Relaxed crystal structures

CaPdO3 (Pnma), relaxed in r2SCAN:
{"group": "Pnma", "cell": {"a": 5.606, "b": 7.645, "c": 5.333}, "sites": [["Ca", "4c", 0.0687, 0.25, 0.4796], ["Pd", "4a", 0, 0, 0], ["O", "4c", 0.4614, 0.25, 0.6099], ["O", "8d", 0.1973, 0.5549, 0.6906]]}

SrPdO3 (Cmcm), relaxed in r2SCAN:
{"group": "Cmcm", "cell": {"a": 3.167, "b": 10.213, "c": 7.582}, "sites": [["Sr", "4c", 0, 0.2498, 0.25], ["Pd", "4a", 0, 0, 0], ["O", "4c", 0, 0.9317, 0.25], ["O", "8f", 0, 0.623, 0.457]]}

CaPdO3 (P21/m), relaxed in r2SCAN:
{"group": "P2_1/m", "cell": {"a": 8.904, "b": 3.127, "c": 12.461, "beta": 102.63}, "sites": [["Ca", "2e", 0.0083, 0.25, 0.3498], ["Ca", "2e", 0.3336, 0.25, 0.0573], ["Ca", "2e", 0.3917, 0.25, 0.3385], ["Pd", "2e", 0.0046, 0.25, 0.8947], ["Pd", "2e", 0.3571, 0.25, 0.8062], ["Pd", "2e", 0.7324, 0.25, 0.4583], ["O", "2e", 0.1183, 0.25, 0.1777], ["O", "2e", 0.1235, 0.25, 0.5453], ["O", "2e", 0.1237, 0.25, 0.7799], ["O", "2e", 0.4109, 0.25, 0.5407], ["O", "2e", 0.5839, 0.25, 0.809], ["O", "2e", 0.6064, 0.25, 0.0848], ["O", "2e", 0.6547, 0.25, 0.2948], ["O", "2e", 0.7873, 0.25, 0.6209], ["O", "2e", 0.8794, 0.25, 0.0148]]}

SrPdO3 (C2/c), relaxed in r2SCAN:
{"group": "C2/c", "cell": {"a": 5.579, "b": 9.601, "c": 14.207, "beta": 93.39}, "sites": [["Sr", "4e", 0, 0.0037, 0.25], ["Sr", "8f", 0.0115, 0.6622, 0.097], ["Pd", "4a", 0, 0, 0], ["Pd", "8f", 0.0176, 0.3341, 0.1551], ["O", "4e", 0, 0.4947, 0.25], ["O", "8f", 0.2334, 0.2626, 0.2646], ["O", "8f", 0.8094, 0.406, 0.0463], ["O", "8f", 0.9326, 0.1447, 0.4], ["O", "8f", 0.3253, 0.3988, 0.0998]]}
